Relaxed structures from a DFT study of the reaction Cu(acac)2* → Cu(acac)* + acac* on Al-terminated θ-CuAl2(001) precovered with 2.7 CH3CH(CH2)CH3 per nm²

They can include metastable forms and reference structures, such as a clean host or a free molecule. Learned potentials proposed many of the starting structures, and made any amorphous part.

A slab (Al80C20Cu30H45), relaxed in rev-vdW-DF2 with the first 60 atoms held:
175
Lattice="13.5152 0 0 0 13.5152 0 0 0 25" pbc="T T F"
Al 2.275 0.068 6
Al 5.474 0.428 6
Al 13.447 2.275 6
Al 3.131 2.635 6
Al 7.681 2.771 6
Al 10.88 3.131 6
Al 5.338 4.978 6
Al 8.537 5.338 6
Al 13.087 5.474 6
Al 2.771 5.834 6
Al 10.744 7.681 6
Al 0.428 8.041 6
Al 4.978 8.177 6
Al 8.177 8.537 6
Al 2.635 10.384 6
Al 5.834 10.744 6
Al 10.384 10.88 6
Al 0.068 11.24 6
Al 8.041 13.087 6
Al 11.24 13.447 6
Cu 0 0 7.218
Cu 9.461 1.352 7.218
Cu 5.406 2.703 7.218
Cu 1.352 4.055 7.218
Cu 10.812 5.406 7.218
Cu 6.758 6.758 7.218
Cu 2.703 8.109 7.218
Cu 12.164 9.461 7.218
Cu 8.109 10.812 7.218
Cu 4.055 12.164 7.218
Al 3.987 0.924 8.435
Al 7.186 1.284 8.435
Al 11.736 1.419 8.435
Al 1.419 1.779 8.435
Al 9.393 3.627 8.435
Al 12.591 3.987 8.435
Al 3.627 4.122 8.435
Al 6.826 4.482 8.435
Al 1.284 6.33 8.435
Al 4.482 6.69 8.435
Al 9.033 6.826 8.435
Al 12.232 7.186 8.435
Al 6.69 9.033 8.435
Al 9.889 9.393 8.435
Al 0.924 9.529 8.435
Al 4.122 9.889 8.435
Al 12.096 11.736 8.435
Al 1.779 12.096 8.435
Al 6.33 12.232 8.435
Al 9.529 12.591 8.435
Cu 0 0 9.653
Cu 9.461 1.352 9.653
Cu 5.406 2.703 9.653
Cu 1.352 4.055 9.653
Cu 10.812 5.406 9.653
Cu 6.758 6.758 9.653
Cu 2.703 8.109 9.653
Cu 12.164 9.461 9.653
Cu 8.109 10.812 9.653
Cu 4.055 12.164 9.653
Al 2.284 0.08 10.811
Al 5.513 0.434 10.773
Al 13.386 2.304 10.785
Al 3.144 2.625 10.825
Al 5.36 5.003 10.826
Al 8.527 5.284 10.78
Al 13.085 5.52 10.775
Al 2.813 5.85 10.786
Al 0.418 8.03 10.798
Al 4.978 8.13 10.844
Al 2.637 10.373 10.83
Al 5.838 10.679 10.813
Al 10.392 10.916 10.779
Al 0.087 11.228 10.823
Al 8.035 13.12 10.783
Al 11.22 13.453 10.825
Al 7.679 2.734 10.873
Al 10.805 3.165 10.904
Al 10.751 7.676 10.87
Al 8.154 8.537 10.864
Cu 5.433 2.719 12.137
Cu 1.388 4.063 12.108
Cu 10.814 5.418 12.142
Cu 2.734 8.091 12.131
Cu 12.173 9.428 12.132
Cu 8.081 10.814 12.099
Cu 4.08 12.141 12.126
Cu 13.512 13.501 12.135
Cu 9.421 1.398 12.201
Cu 6.721 6.79 12.189
Al 3.718 4.379 12.946
Al 11.792 1.516 13.025
Al 7.082 4.446 13.016
Al 1.111 6.394 12.969
Al 9.032 6.847 13.049
Al 9.874 9.377 13.012
Al 4.353 9.82 12.99
Al 6.425 12.498 12.956
Al 3.989 0.921 13.069
Al 1.485 1.761 13.06
Al 12.645 4.024 13.067
Al 0.934 9.523 13.099
Al 11.989 11.741 13.067
Al 1.781 12.017 13.082
Al 9.491 12.603 13.104
Al 12.051 7.226 13.492
Al 7.223 1.601 13.581
Al 9.708 3.575 13.583
Al 4.584 7.052 13.565
Al 6.967 8.999 13.552
H 4.607 2.682 15.265
H 7.325 10.734 15.286
C 7.296 9.638 15.449
H 11.123 1.324 15.498
C 4.364 6.552 15.515
C 11.915 7.493 15.489
C 7.16 1.562 15.604
C 9.938 3.854 15.57
H 9.911 4.96 15.64
H 5.045 5.685 15.632
H 3.34 6.124 15.555
H 0.45 8.197 15.593
H 11.321 8.415 15.622
H 9.421 9.303 15.558
H 0.478 5.664 15.65
H 3.796 9.308 15.733
H 6.686 0.594 15.86
H 8.216 1.46 15.913
H 12.066 3.647 15.895
H 11.32 6.677 15.938
H 8.271 7.073 15.854
H 8.998 3.514 16.036
H 6.78 3.662 15.997
H 6.39 9.455 16.05
C 13.248 7.641 16.241
C 8.539 9.216 16.236
C 4.948 2.591 16.31
C 6.472 2.678 16.41
C 11.124 3.332 16.393
C 11.137 1.806 16.494
C 0.352 6.28 16.559
H 2.564 8.392 16.626
C 3.619 8.71 16.643
H 4.592 1.62 16.697
C 4.553 7.502 16.706
C 8.46 7.761 16.699
H 5.59 7.87 16.68
H 4.457 3.388 16.89
H 10.245 1.444 17.033
H 12.029 1.442 17.027
H 1.34 6.383 17.033
H 8.927 11.192 17.084
H 13.219 5.718 17.249
H 9.389 7.443 17.194
H 12.685 9.468 17.299
H 7.632 7.63 17.416
C 8.808 10.15 17.422
C 13.075 8.463 17.524
H 3.759 9.374 17.511
C 11.117 3.937 17.803
H 11.097 5.037 17.767
C 6.894 2.639 17.885
H 7.984 2.742 17.995
C 4.384 6.748 18.032
H 9.721 9.858 17.964
H 5.096 5.91 18.101
H 3.368 6.33 18.122
H 0.514 8.579 18.064
H 7.965 10.121 18.133
H 12.361 7.968 18.202
H 6.6 1.678 18.34
H 10.221 3.609 18.355
H 12.002 3.628 18.383
H 6.416 3.447 18.461
H 4.554 7.412 18.895
